Relaxed point defects in Mg4CuAgIn2S8 (Pm)

Each is one defect in a periodic cell, named by the atoms that it adds and removes. Nearby atoms may have rearranged, and its site needn't be the most stable one. Unless it was free, the lattice is the bulk crystal's, which may come from another functional.

S in place of one Mg atom (Ag3Cu3In6Mg11S25, charge +2), loosely relaxed in r2SCAN:
48
Lattice="-6.9224 0 6.5374 -0.0094 -8.0691 6.5396 6.9035 8.0691 6.5418" pbc="T T T"
S -1.104 -0.014 2.331
In 1.098 -0.199 3.378
S -2.287 -1.98 5.717
S -2.223 1.911 5.724
S 4.61 6.182 5.724
S 1.021 -0.069 5.828
S -5.844 0.018 5.771
S 1.201 -4.084 5.899
S 1.171 4.061 5.854
In -1.192 -4.08 6.538
Mg -4.64 -1.991 6.488
Cu -1.213 -0.06 6.536
Mg 2.307 -2.021 6.585
Mg 2.1 1.968 6.597
S -1.172 -0.19 8.77
S -4.575 -2.026 8.945
S -1.22 -4.114 9.011
S 2.348 -1.942 9.003
S 2.3 1.984 8.991
S 5.595 4.015 8.967
S -1.295 4.151 8.975
S 2.322 6.143 8.976
S -4.416 1.951 9.299
Mg -2.289 -6.138 9.792
Mg -2.304 -2.095 9.802
In 1.088 0.006 9.802
Mg 4.581 1.979 9.829
Ag 1.057 4.092 9.762
Mg 4.603 6.093 9.781
Ag -5.855 -4.058 9.892
Ag 1.132 -3.966 9.874
S -2.484 1.88 10.075
S -2.31 -1.916 12.249
S -2.426 1.823 12.212
S 0.993 0.027 12.277
S 4.62 1.899 12.278
S 1.149 4.018 12.319
Mg -4.545 -6.121 13.021
In -1.212 -4.006 13.074
Mg 2.256 -1.928 13.08
Cu -1.22 0.005 13.063
Cu 5.741 0 13.07
Mg 2.274 1.972 13.075
In -1.164 4.156 13.058
S -1.172 0.076 15.376
S 2.338 2.008 15.514
Mg -2.295 -1.877 16.332
In 1.117 0.054 16.346

S in place of one Mg atom (Ag3Cu3In6Mg11S25, charge -2), loosely relaxed in r2SCAN:
48
Lattice="-6.9224 0 6.5374 -0.0094 -8.0691 6.5396 6.9035 8.0691 6.5418" pbc="T T T"
S -1.266 -0.006 2.357
In 1.053 0.034 3.27
S -1.357 1.616 5.628
S 4.574 6.159 5.731
S 1.098 -4.032 5.835
S -2.348 -2.04 5.778
S 1.153 -0.11 5.778
S -5.916 0.007 5.808
S 1.134 4.168 5.933
Mg 2.3 -2.094 6.544
Mg 2.178 2.009 6.466
In -1.178 -4.114 6.584
Mg -4.703 -1.912 6.56
Cu -1.049 -0.36 6.645
S -1.231 -0.06 8.939
S 2.27 1.937 8.939
S -4.678 -1.998 8.999
S 2.283 -2.015 9.01
S -4.673 1.928 8.955
S -1.345 4.019 9.032
S 5.515 4.034 8.991
S 2.28 6.126 9.03
S -1.352 -4.045 9.06
In 1.068 -0.038 9.805
Mg -2.447 1.946 9.764
Mg 4.55 1.958 9.812
Ag 1.087 4.009 9.847
Mg -2.397 -6.068 9.949
Ag 1.102 -4.169 9.937
Ag -5.907 -4.088 9.875
Mg -2.408 -2.013 9.855
Mg 4.569 6.107 9.862
S -3.285 -5.378 12.287
S -2.293 -1.772 12.303
S 1.01 0.046 12.293
S 4.559 1.894 12.267
S -2.359 1.977 12.253
S 1.109 4.049 12.401
In -1.328 -3.956 13.081
Mg 2.263 -1.885 13.137
Cu 5.722 -0.023 13.107
Cu -1.205 0.118 13.101
Mg 2.247 1.997 13.086
In -1.274 4.058 13.056
S -1.217 0.007 15.436
S 2.26 1.935 15.495
Mg -2.352 -1.969 16.347
In 1.052 0.019 16.496

S in place of one Mg atom (Ag3Cu3In6Mg11S25, charge -4), loosely relaxed in r2SCAN:
48
Lattice="-6.9224 0 6.5374 -0.0094 -8.0691 6.5396 6.9035 8.0691 6.5418" pbc="T T T"
S -1.243 -0.179 2.327
S 1.429 2.207 2.301
In 1.117 -0.048 3.262
S -1.923 1.651 5.55
S 1.245 -0.027 5.743
S -2.376 -1.94 5.757
S -5.826 0.006 5.811
S 4.599 6.084 5.781
S 1.02 4.098 5.939
In -0.704 -4.121 6.311
Cu -0.95 -0.239 6.484
Mg 2.279 2.091 6.52
Mg -4.617 -2 6.613
Mg 2.651 -1.809 6.607
Mg -4.147 1.679 6.662
S -1.118 -0.112 8.753
S -3.479 1.233 8.95
S -1.492 4.043 8.917
S -1.44 -3.999 8.958
S 2.284 2.09 8.996
S 2.292 6.08 8.976
S -4.746 -2.15 9.051
S 2.358 -1.776 9.053
S 5.667 3.998 9.138
Mg -2.219 -6.133 9.707
Mg -2.379 -1.923 9.762
In 1.002 0.151 9.843
Ag 0.801 4.109 9.799
Mg 4.548 1.951 9.885
Mg 4.545 6.028 9.918
Ag 0.918 -3.65 9.985
Ag -5.816 -4.137 10.385
S -2.034 -1.627 12.181
S 1.074 0.088 12.34
S 4.525 1.775 12.282
S -2.318 2.013 12.375
S 1.118 4.057 12.38
S -4.324 -4.09 12.51
In -1.624 -4.034 12.988
Mg 2.216 -1.963 13.053
Cu 5.712 -0.058 13.094
Mg 2.306 2.034 13.113
Cu -1.128 0.23 13.191
In -1.242 3.995 13.184
S -1.158 0.019 15.517
S 2.3 1.981 15.567
Mg -2.273 -2.009 16.385
In 1.144 -0.002 16.417

S in place of one Mg atom (Ag3Cu3In6Mg11S25, charge +1, atomic moments summing to 0.8 μB), loosely relaxed in r2SCAN:
48
Lattice="-6.9224 0 6.5374 -0.0094 -8.0691 6.5396 6.9035 8.0691 6.5418" pbc="T T T"
S -1.133 -0.009 2.327
In 1.107 -0.108 3.313
S -2.303 -1.987 5.697
S -2.213 1.939 5.715
S 4.617 6.195 5.711
S 1.052 -0.057 5.782
S -5.819 0.044 5.79
S 1.172 4.073 5.842
S 1.211 -4.086 5.909
In -1.186 -4.069 6.542
Mg -4.653 -1.996 6.498
Cu -1.179 -0.053 6.451
Mg 2.327 -2.007 6.563
Mg 2.079 1.985 6.629
S -1.085 -0.266 8.683
S -4.581 -2.003 8.95
S -1.233 -4.104 9.011
S 2.389 -1.924 8.984
S 2.297 2.013 9.022
S 5.61 4.021 8.955
S -1.352 4.074 8.986
S 2.328 6.153 8.968
S -4.447 1.968 9.28
Mg -2.301 -6.126 9.796
Mg -2.297 -2.054 9.791
In 1.108 0.007 9.791
Mg 4.59 1.988 9.818
Ag 1.01 4.123 9.756
Mg 4.607 6.082 9.766
Ag -5.837 -4.049 9.896
Ag 1.129 -3.914 9.856
S -2.606 1.466 10.224
S -2.294 -1.899 12.233
S 0.983 0.026 12.271
S -2.464 1.865 12.344
S 4.619 1.915 12.273
S 1.132 4.027 12.321
Mg 2.26 1.978 13.05
In -1.214 4.112 13.015
Mg -4.503 -6.105 13.116
In -1.199 -3.961 13.137
Mg 2.261 -1.922 13.065
Cu -1.233 0.027 13.099
Cu 5.747 0.01 13.063
S -1.158 0.072 15.413
S 2.332 2.01 15.495
Mg -2.241 -1.934 16.307
In 1.128 0.055 16.362

S in place of one Mg atom (Ag3Cu3In6Mg11S25, charge -1, atomic moments summing to 0.8 μB), loosely relaxed in r2SCAN:
48
Lattice="-6.9224 0 6.5374 -0.0094 -8.0691 6.5396 6.9035 8.0691 6.5418" pbc="T T T"
S -1.252 -0.01 2.36
In 1.081 0.032 3.241
S -1.38 1.638 5.63
S 4.602 6.162 5.748
S -2.35 -2.025 5.77
S 1.136 -0.086 5.764
S -5.897 0.033 5.789
S 1.109 -4.045 5.871
S 1.138 4.153 5.916
Mg 2.197 2.013 6.495
In -1.176 -4.118 6.592
Mg 2.275 -2.08 6.564
Mg -4.714 -1.915 6.551
Cu -1.044 -0.347 6.645
S -1.239 -0.038 8.933
S -4.669 1.937 8.921
S -4.681 -2.009 8.989
S 2.266 -2.013 9.023
S 2.268 1.948 8.952
S 5.534 4.026 9.006
S 2.281 6.125 9.019
S -1.36 -4.056 9.067
S -1.354 4.025 9.055
Mg -2.411 -2.012 9.829
In 1.072 -0.025 9.811
Mg -2.462 1.959 9.784
Mg 4.551 1.959 9.815
Ag 1.085 4.021 9.843
Mg 4.568 6.091 9.845
Mg -2.417 -6.098 9.887
Ag 1.099 -4.176 9.922
Ag -5.898 -4.082 9.918
S -3.272 -5.435 12.318
S -2.316 -1.81 12.288
S 0.997 0.04 12.292
S 4.563 1.901 12.273
S -2.358 1.967 12.262
S 1.11 4.053 12.388
In -1.283 -3.916 13.135
Mg 2.266 -1.886 13.127
Cu 5.763 -0.023 13.104
Cu -1.225 0.088 13.096
Mg 2.237 2 13.073
In -1.256 4.046 13.077
S -1.231 0.001 15.433
S 2.242 1.949 15.486
Mg -2.367 -1.961 16.362
In 1.044 0.016 16.458

S in place of one In atom (Ag3Cu3In5Mg12S25, charge +1), loosely relaxed in r2SCAN:
48
Lattice="-6.9224 0 6.5374 -0.0094 -8.0691 6.5396 6.9035 8.0691 6.5418" pbc="T T T"
S -1.172 0.005 2.236
S 1.36 -0.013 3.183
S -5.912 0.015 5.676
S -2.282 1.905 5.742
S 4.631 6.138 5.736
S -2.3 -1.902 5.756
S 1.17 4.014 5.831
S 1.179 -4.015 5.882
S 1.054 -0.023 5.915
Mg -4.665 -1.928 6.415
In -1.216 -4.015 6.53
Mg 2.306 -1.968 6.626
Cu -1.094 0.001 6.588
Mg 2.276 1.964 6.591
S -1.153 -0.007 8.901
S -4.614 1.755 8.949
S -1.342 -4 9.013
S -4.667 -1.767 9.001
S 2.318 1.973 9.03
S -1.341 4.01 9.009
S 5.623 4.055 9.032
S 2.333 6.106 8.983
S 2.316 -2.064 9.066
Mg -2.257 -6.12 9.804
Ag 1.092 -4.195 9.815
In 1.157 -0.033 9.834
Mg 4.617 1.981 9.806
Mg 4.635 6.136 9.808
Ag -5.796 -4.015 9.868
Mg -2.263 -1.939 9.876
Mg -2.253 1.946 9.862
Ag 1.085 4.048 9.866
S -2.296 -1.932 12.307
S 1.041 0 12.315
S -2.307 1.938 12.297
S 4.637 1.948 12.266
S 1.159 4.047 12.423
Mg -4.655 -6.121 12.95
In -1.204 -4.05 13.073
Mg 2.278 -1.983 13.069
Cu -1.191 0.015 13.062
Cu 5.721 0.01 13.097
Mg 2.297 1.974 13.067
In -1.223 4.045 13.093
S -1.202 0.007 15.4
S 2.346 2.024 15.523
In 1.1 0.027 16.268
Mg -2.294 -1.969 16.358

Ag in place of one S atom (Ag4Cu3In6Mg12S23, charge +1), loosely relaxed in r2SCAN:
48
Lattice="-6.9224 0 6.5374 -0.0094 -8.0691 6.5396 6.9035 8.0691 6.5418" pbc="T T T"
S -1.105 -0.011 2.393
In 1.209 -0.031 3.255
Cu -1.111 0.024 5.699
S 1.151 -0.005 5.745
S -2.267 1.965 5.725
S 1.197 -4.021 5.836
S -2.276 -1.931 5.759
S -5.862 0.002 5.783
S 1.19 4.024 5.848
S 4.629 6.155 5.802
In -1.166 -4.062 6.542
Mg -4.642 -1.975 6.518
Mg 2.304 -2.002 6.635
Mg 2.301 2.004 6.632
Ag -1.464 0.018 8.275
S -4.43 1.885 8.94
S -1.178 -4.049 9.029
S -4.462 -1.972 8.964
S 2.254 1.923 9.048
S 2.312 6.109 8.994
S 2.25 -1.928 9.053
S 5.621 4.022 9.087
S -1.319 4.089 9.067
Mg -2.28 -6.088 9.762
Ag 1.278 -4.134 9.824
Ag -5.765 -4.023 9.814
In 0.809 0.002 9.783
Mg 4.594 6.092 9.795
Mg 4.553 1.959 9.86
Ag 1.118 4.027 9.873
Mg -2.28 -2.129 9.972
Mg -2.287 2.115 10.011
S 1.008 -0.003 12.292
S 4.623 1.925 12.328
S -2.277 -1.923 12.373
S -2.277 1.926 12.401
S 1.152 4.038 12.422
Mg -4.637 -6.097 13.036
In -1.155 -4.012 13.142
Mg 2.262 -1.95 13.078
Cu 5.732 0.003 13.118
Mg 2.256 1.954 13.074
Cu -1.138 -0.003 13.169
In -1.205 4.064 13.152
S -1.205 0.015 15.484
S 2.336 1.956 15.527
Mg -2.377 -1.911 16.417
In 1.087 0.004 16.371

Ag in place of one S atom (Ag4Cu3In6Mg12S23, charge +3), relaxed in r2SCAN:
48
Lattice="-6.9224 0 6.5374 -0.0094 -8.0691 6.5396 6.9035 8.0691 6.5418" pbc="T T T"
S -1.153 -0.041 2.309
In 1.069 -0.026 3.31
S -5.903 0.021 5.725
S -2.295 1.994 5.702
S 4.625 6.142 5.736
S 1.136 -3.906 5.809
S -2.338 -1.918 5.785
S 1.082 0.006 5.782
Cu -1.174 0.034 5.864
S 1.21 4.004 5.882
Mg -4.775 -2.035 6.36
In -1.217 -4.049 6.537
Mg 2.305 -1.946 6.622
Mg 2.277 1.962 6.642
Ag -3.028 -0.019 7.721
S -4.537 1.84 8.806
S -4.538 -1.887 8.859
S -1.152 -4.082 9.021
S -1.187 4.042 9.041
S 2.406 -2.083 9.055
S 2.322 1.986 9.071
S 5.632 4.096 9.083
S 2.302 6.104 9.052
Mg -2.232 -6.144 9.745
Ag -5.78 -3.981 9.809
Mg 4.581 6.127 9.831
Ag 1.242 -4.192 9.92
Mg 4.667 2.035 9.852
Ag 1.183 4.058 9.986
Mg -2.653 -2.605 10.084
In 1.743 -0.059 10.145
Mg -2.717 2.609 10.114
S -2.289 -1.933 12.333
S 4.609 1.924 12.309
S 1.038 -0.043 12.431
S -2.333 1.937 12.354
S 1.098 3.939 12.466
Mg -4.734 -6.001 12.845
In -1.155 -4.021 13.123
Cu -1.204 0.019 13.072
Cu 5.704 -0.005 13.057
Mg 2.322 -2.023 13.173
Mg 2.301 1.964 13.186
In -1.253 4.061 13.166
S -1.19 0.069 15.39
S 2.361 2.021 15.608
In 1.087 0.041 16.328
Mg -2.15 -1.942 16.351

Ag in place of one S atom (Ag4Cu3In6Mg12S23, charge -1), loosely relaxed in r2SCAN:
48
Lattice="-6.9224 0 6.5374 -0.0094 -8.0691 6.5396 6.9035 8.0691 6.5418" pbc="T T T"
S -1.165 0.018 2.36
In 1.127 -0.018 3.281
S -2.31 -2.012 5.715
S 0.845 -0.016 5.739
S -5.855 -0.008 5.796
S -2.332 1.817 5.79
S 4.661 6.187 5.772
S 1.199 -3.968 5.876
S 1.137 4.067 5.887
Mg -4.619 -1.987 6.548
Mg 2.291 -1.85 6.526
Cu -1.307 -0.087 6.542
Mg 1.98 1.964 6.537
In -1.18 -4.035 6.589
S -1.081 -0.043 8.849
S 2.424 1.898 8.933
S 5.651 4.034 8.942
S -4.577 -1.976 8.986
S 2.383 -2.004 8.965
S -4.647 1.99 8.962
S -1.205 4.041 9.046
S 2.373 6.058 9.015
S -1.343 -3.993 9.07
Mg -2.288 1.984 9.408
In 1.187 -0.04 9.822
Mg 4.705 1.998 9.801
Mg 4.673 6.062 9.794
Mg -2.282 -6.106 9.918
Ag -5.829 -4.063 9.864
Ag 1.076 -4.004 9.927
Mg -2.318 -1.883 9.894
Ag 1.185 3.924 9.882
S -2.682 -0.78 12.051
Ag -2.289 1.569 12.224
S 1.162 -0.02 12.32
S 4.67 1.933 12.271
S 1.218 4.031 12.42
In -1.507 -3.721 12.914
In -1.282 3.914 12.89
Mg -4.635 -6.08 13.041
Mg 2.357 -2.05 13.108
Cu 5.744 0.013 13.119
Mg 2.345 2.006 13.108
Cu -0.828 -0.427 13.307
S -1.107 -0.057 15.508
S 2.353 1.953 15.551
Mg -2.273 -2.046 16.419
In 1.196 -0.041 16.41

Ag in place of one S atom (Ag4Cu3In6Mg12S23, charge -3), loosely relaxed in r2SCAN:
48
Lattice="-6.9224 0 6.5374 -0.0094 -8.0691 6.5396 6.9035 8.0691 6.5418" pbc="T T T"
S -1.152 0.146 2.296
In 1.116 -0.059 3.267
S -2.394 -1.751 5.365
S -5.867 0.009 5.747
S 0.924 0.007 5.744
S 0.872 -4.03 5.877
S -2.572 1.886 5.93
Mg 2.495 1.841 6.19
Mg -4.525 -1.931 6.457
Cu -1.332 -0.016 6.46
Mg 2.028 -2.049 6.595
In -1.676 -3.944 6.912
Ag 1.268 3.95 7.156
S 5.577 4.052 8.627
S 2.303 1.91 8.739
S 2.302 6.125 8.743
S -1.199 -0.135 8.818
S -4.572 -2.001 8.926
S 2.308 -2.07 9.07
S -4.636 2.02 9.144
Mg 4.632 6.107 9.523
Mg 4.631 2.04 9.595
In 1.092 -0.026 9.747
S -1.244 4.017 9.747
Mg -2.282 1.86 9.767
Ag -5.997 -4.067 9.862
Mg -2.297 -2.107 9.901
Ag 1.344 4.031 9.939
Mg -2.256 -6.026 10.063
S -0.873 -4.04 10.093
Ag 1.765 -4.074 10.96
S 4.54 1.866 11.994
S 1.042 -0.035 12.238
S -2.096 1.678 12.226
S -2.666 -1.764 12.291
S 4.769 -1.687 12.265
S 1.273 4.027 12.449
In -1.258 4.034 12.497
In -1.22 -3.926 12.769
Mg 2.446 -1.978 12.753
Mg 2.367 1.93 13.039
Cu -1.132 -0.239 13.102
Cu 5.762 0.255 13.071
Mg -4.857 -5.982 13.183
S -1.109 -0.007 15.382
S 2.402 1.995 15.517
In 1.179 0.017 16.349
Mg -2.293 -1.904 16.36

Ag in place of one S atom (Ag4Cu3In6Mg12S23, charge +2, atomic moments summing to 0.5 μB), loosely relaxed in r2SCAN:
48
Lattice="-6.9224 0 6.5374 -0.0094 -8.0691 6.5396 6.9035 8.0691 6.5418" pbc="T T T"
S -1.12 -0.033 2.347
In 1.129 -0.064 3.303
S -2.272 1.962 5.728
S 1.17 -3.984 5.789
S -2.299 -1.918 5.785
S -5.887 0.01 5.752
S 1.13 -0.007 5.77
S 1.19 4.011 5.835
S 4.6 6.164 5.782
Cu -1.128 0.023 5.937
In -1.188 -4.065 6.525
Mg -4.698 -1.993 6.454
Mg 2.309 -2.001 6.612
Mg 2.28 1.999 6.644
Ag -2.608 -0.055 8.124
S -4.417 -1.931 8.93
S -4.414 1.791 8.864
S -1.118 -4.113 9.013
S 2.253 -1.979 9.031
S 2.288 6.124 8.995
S 2.204 1.921 9.053
S 5.601 4.059 9.097
S -1.28 4.161 9.057
Mg -2.267 -6.125 9.759
Ag 1.33 -4.194 9.831
Ag -5.784 -4.051 9.768
In 0.883 -0.046 9.793
Mg 4.564 6.119 9.809
Mg 4.527 2 9.861
Ag 1.15 4.044 9.885
Mg -2.293 -2.308 10.02
Mg -2.45 2.396 10.091
S 0.983 -0.014 12.296
S 4.598 1.929 12.315
S -2.269 -1.921 12.373
S -2.301 1.94 12.411
S 1.11 4.021 12.428
Mg -4.679 -6.062 12.931
In -1.156 -4.022 13.136
Mg 2.25 -1.965 13.083
Cu 5.712 0.005 13.082
Mg 2.241 1.958 13.071
Cu -1.133 0.013 13.172
In -1.24 4.092 13.169
S -1.231 0.072 15.467
S 2.349 1.963 15.522
In 1.062 0.025 16.346
Mg -2.367 -1.858 16.403

Ag in place of one S atom (Ag4Cu3In6Mg12S23, charge -2, atomic moments summing to 0.6 μB), loosely relaxed in r2SCAN:
48
Lattice="-6.9224 0 6.5374 -0.0094 -8.0691 6.5396 6.9035 8.0691 6.5418" pbc="T T T"
S -1.144 0.113 2.277
S 2.249 2.066 2.654
In 1.111 -0.055 3.276
S -2.387 -1.737 5.355
S -5.852 0.01 5.754
S 0.976 -0.037 5.763
S 0.915 -4.031 5.88
S -2.527 1.864 5.971
Mg 2.447 1.844 6.225
Mg -4.499 -1.912 6.478
Cu -1.28 -0.054 6.469
Mg 2.09 -2.087 6.64
In -1.646 -3.942 6.882
Ag 1.198 3.998 7.246
S 2.323 1.923 8.744
S 5.591 4.04 8.658
S 2.297 6.128 8.734
S -1.197 -0.13 8.832
S -4.559 -1.983 8.948
S 2.276 -2.093 9.134
S -1.171 4.023 9.489
Mg 4.635 6.095 9.521
Mg 4.643 2.032 9.631
In 1.094 -0.004 9.745
Mg -2.282 1.914 9.682
Ag -5.972 -4.053 9.876
Mg -2.315 -2.057 9.943
S -0.986 -4.079 9.98
Ag 1.392 4.03 10
Mg -2.303 -6.126 10.056
Ag 1.541 -4.049 11.003
S 4.551 1.83 12.02
S 4.752 -1.76 12.211
S 1.026 0.027 12.233
S -2.155 1.759 12.156
S -2.54 -1.823 12.392
S 1.283 4.046 12.47
In -1.2 -4.024 12.58
In -1.211 4.032 12.578
Mg 2.419 -1.902 12.767
Cu 5.767 0.182 13.039
Cu -1.164 -0.103 13.086
Mg 2.384 1.947 13.056
Mg -4.854 -5.98 13.218
S -1.118 0.007 15.379
S 2.383 1.987 15.528
Mg -2.277 -1.939 16.295
In 1.157 0.018 16.354

Ag in place of one Mg atom (Ag4Cu3In6Mg11S24, charge -1), relaxed in r2SCAN:
48
Lattice="-6.9224 0 6.5374 -0.0094 -8.0691 6.5396 6.9035 8.0691 6.5418" pbc="T T T"
S -1.169 -0.002 2.339
In 1.126 0.036 3.282
S -2.286 -1.909 5.742
S -5.94 -0.07 5.737
S -2.133 1.888 5.691
S 4.612 6.129 5.722
S 1.145 -4.006 5.838
S 1.095 -0.019 5.774
S 1.194 4.058 5.888
In -1.18 -4.021 6.525
Mg 2.288 -2.007 6.531
Mg -4.631 -1.933 6.527
Mg 2.305 1.971 6.504
Cu -1.126 -0.029 6.552
S -1.178 0 8.894
S -1.338 -4.021 9.004
S -4.604 -1.954 8.973
S 2.322 -1.972 8.985
S 2.33 1.965 8.961
S -1.302 4.034 9.013
S 5.586 4.041 9.005
S 2.334 6.11 8.981
S -4.597 2.007 9.084
Mg -2.307 -6.101 9.813
Mg -2.326 -1.964 9.815
In 1.112 -0.001 9.803
Mg -2.322 1.971 9.816
Mg 4.609 1.964 9.813
Ag 1.112 4.028 9.847
Mg 4.614 6.117 9.828
Ag -5.825 -4.031 9.859
Ag 1.056 -4.026 9.882
S -2.28 -1.942 12.281
S 1.047 0.008 12.29
S -2.263 1.923 12.284
S 4.61 1.934 12.27
S 1.166 4.04 12.395
Ag -4.541 -6.159 13.066
In -1.215 -4.074 13.063
Mg 2.283 -1.952 13.086
Cu -1.179 -0.014 13.08
Cu 5.696 -0.018 13.08
Mg 2.284 1.978 13.08
In -1.21 4.042 13.07
S -1.19 0.002 15.413
S 2.306 1.963 15.512
Mg -2.312 -1.969 16.337
In 1.094 -0.002 16.389

Ag in place of one In atom (Ag4Cu3In5Mg12S24, charge -2), relaxed in r2SCAN:
48
Lattice="-6.9224 0 6.5374 -0.0094 -8.0691 6.5396 6.9035 8.0691 6.5418" pbc="T T T"
S -1.142 0.007 2.345
In 1.145 0.005 3.303
S -2.272 -1.975 5.723
S -2.326 1.794 5.695
S 4.619 6.202 5.748
S 1.176 -4.039 5.843
S -5.867 0.002 5.76
S 1.04 -0.014 5.772
S 1.204 4.028 5.904
Mg -4.604 -1.954 6.531
Mg 2.358 -1.961 6.511
Cu -1.197 -0.022 6.543
Mg 2.264 2.011 6.519
In -1.185 -4.05 6.559
S -1.182 -0.011 8.883
S -1.301 -4.039 9.013
S -4.582 -1.97 8.968
S 2.31 -1.971 8.969
S 2.341 1.948 8.989
S -4.588 1.958 8.966
S 5.601 4.047 8.956
S 2.353 6.113 8.992
S -1.316 4.039 9.151
Ag -5.823 -4.055 9.833
In 1.099 -0.015 9.811
Mg -2.289 2 9.818
Mg 4.623 1.975 9.782
Ag 1.082 4.021 9.821
Mg 4.632 6.108 9.804
Mg -2.295 -6.105 9.872
Mg -2.298 -1.966 9.883
Ag 1.127 -4.053 9.961
S -2.326 -1.835 12.255
S 1.054 0.008 12.302
S -2.286 1.917 12.3
S 4.636 1.93 12.253
S 1.177 4.053 12.41
Mg 2.289 1.973 13.049
In -1.245 4.059 12.975
Mg -4.559 -6.102 13.052
Ag -1.338 -4.063 13.097
Mg 2.245 -2.025 13.06
Cu -1.19 -0.015 13.084
Cu 5.74 0.015 13.099
S -1.167 0.004 15.437
S 2.332 1.962 15.489
Mg -2.315 -2.001 16.343
In 1.117 -0.001 16.357

Ag in place of one In atom (Ag4Cu3In5Mg12S24, charge -1, atomic moments summing to 0.8 μB), relaxed in r2SCAN:
48
Lattice="-6.9224 0 6.5374 -0.0094 -8.0691 6.5396 6.9035 8.0691 6.5418" pbc="T T T"
S -1.152 0.009 2.344
In 1.133 0.004 3.285
S -2.283 -1.939 5.729
S -2.32 1.849 5.703
S 1.178 -4.035 5.836
S -5.872 0 5.755
S 1.051 0.001 5.77
S 4.637 6.181 5.754
S 1.209 4.061 5.885
Mg -4.629 -1.96 6.533
Mg 2.335 -1.975 6.535
Cu -1.197 0.024 6.531
Mg 2.245 2.029 6.543
In -1.179 -4.037 6.559
S -1.172 -0.017 8.887
S -1.291 -4.035 9.012
S -4.589 -1.971 8.973
S 2.323 -1.976 8.982
S -4.591 1.956 8.967
S 2.341 1.955 8.996
S 5.595 4.04 8.972
S 2.348 6.106 8.995
S -1.314 4.017 9.133
Mg -2.297 -6.099 9.846
Ag -5.831 -4.056 9.826
Mg -2.303 -1.978 9.847
In 1.119 -0.014 9.814
Mg -2.301 1.988 9.814
Mg 4.623 1.969 9.794
Ag 1.082 4.021 9.812
Mg 4.626 6.11 9.799
Ag 1.129 -4.062 9.942
S -2.31 -1.879 12.256
S 1.054 0.013 12.306
S -2.306 1.89 12.301
S 4.639 1.941 12.262
S 1.17 4.044 12.398
In -1.229 4.043 13.007
Mg -4.593 -6.108 13.059
Ag -1.277 -4.058 13.106
Mg 2.275 -2.005 13.075
Cu -1.213 -0.041 13.054
Cu 5.732 0.013 13.092
Mg 2.296 1.983 13.061
S -1.169 -0.007 15.435
S 2.329 1.965 15.498
Mg -2.302 -2.015 16.355
In 1.123 -0.005 16.355

Cu in place of one S atom (Ag3Cu4In6Mg12S23, charge +1), loosely relaxed in r2SCAN:
48
Lattice="-6.9224 0 6.5374 -0.0094 -8.0691 6.5396 6.9035 8.0691 6.5418" pbc="T T T"
S -1.187 -0.033 2.315
In 1.086 -0.037 3.272
S -2.279 -1.904 5.713
S -2.183 1.985 5.723
S 4.622 6.121 5.727
S -5.843 -0.012 5.751
S 1.072 -0.025 5.76
S 1.181 -4.031 5.888
In -1.227 -4.029 6.497
Mg 2.399 -1.989 6.503
Cu -1.18 0.03 6.497
Mg 2.302 1.918 6.466
Mg -4.567 -1.91 6.613
Cu 1.272 4.033 7.903
S -1.198 0.021 8.84
S 2.26 2.144 8.919
S -1.329 4.046 8.918
S 2.234 5.957 8.895
S -1.377 -4.036 8.987
S -4.576 -1.986 9.046
S 2.342 -1.869 8.983
S -4.589 1.935 8.981
S 5.621 4.043 9.086
Ag 1.09 -4.006 9.243
Mg -2.286 -6.141 9.829
Mg -2.283 -1.939 9.84
In 1.065 0.089 9.75
Mg -2.294 1.992 9.785
Mg 4.581 1.992 9.806
Mg 4.556 6.087 9.797
Ag -5.758 -4.121 9.865
Ag 0.607 4.036 10.393
S 1.005 0.04 12.246
S -2.17 -1.993 12.275
S 4.629 1.901 12.259
S -2.298 1.955 12.264
S 1.204 4.037 12.684
In -0.743 -4.057 12.857
Mg -4.55 -6.087 13.038
Mg 2.275 -1.89 12.988
Cu -1.234 -0.014 13.034
Cu 5.747 -0.021 13.059
Mg 2.329 1.91 13.125
In -1.242 4.038 13.161
S -1.226 0.02 15.392
S 2.33 1.858 15.557
Mg -2.288 -1.971 16.329
In 1.042 -0.067 16.349

Cu in place of one S atom (Ag3Cu4In6Mg12S23, charge +3), loosely relaxed in r2SCAN:
48
Lattice="-6.9224 0 6.5374 -0.0094 -8.0691 6.5396 6.9035 8.0691 6.5418" pbc="T T T"
S -1.242 -0.058 2.339
In 1.082 0.011 3.196
S -2.207 -1.935 5.725
S 1.023 -0.014 5.664
S 1.094 4.094 5.732
S -5.9 -0.088 5.771
S 1.088 -4.005 5.876
S -2.349 1.934 5.872
Mg -4.471 -1.934 6.513
Cu -1.124 -0.012 6.508
In -1.256 -4.052 6.629
Mg 2.192 -1.947 6.556
Mg 1.687 2.009 6.682
Mg -2.341 1.88 8.66
S -1.169 -0.166 8.826
S 5.525 3.927 8.833
S -4.665 -1.979 8.925
S -4.698 1.995 8.911
S -1.309 4.029 8.907
S 2.379 5.975 8.948
S 2.271 -1.984 8.969
S 2.22 1.927 8.992
S -1.443 -4.098 9.082
Ag 0.99 -4.023 9.725
Mg -2.407 -2.002 9.802
Ag 1.024 4.003 9.823
Mg -2.358 -6.174 9.892
In 1.046 -0.069 9.853
Mg 4.409 1.91 9.914
Mg 4.639 6.028 9.866
Ag -5.879 -3.873 9.964
S 4.451 -1.794 12.107
S -2.407 -1.833 12.248
S 1 0.051 12.322
S 4.61 1.907 12.323
S 1.237 4.112 12.336
Mg -4.807 -6.087 13.017
In -1.276 -3.893 12.959
Mg 2.189 -1.961 13.072
Cu 5.725 -0.105 13.102
Mg 2.287 1.985 13.093
In -0.832 4.943 13.212
Cu -0.955 -0.469 13.284
Cu -0.05 2.108 15.316
S -1.159 0.054 15.448
S 2.215 1.914 15.551
Mg -2.37 -2.011 16.202
In 1.18 -0.212 16.413
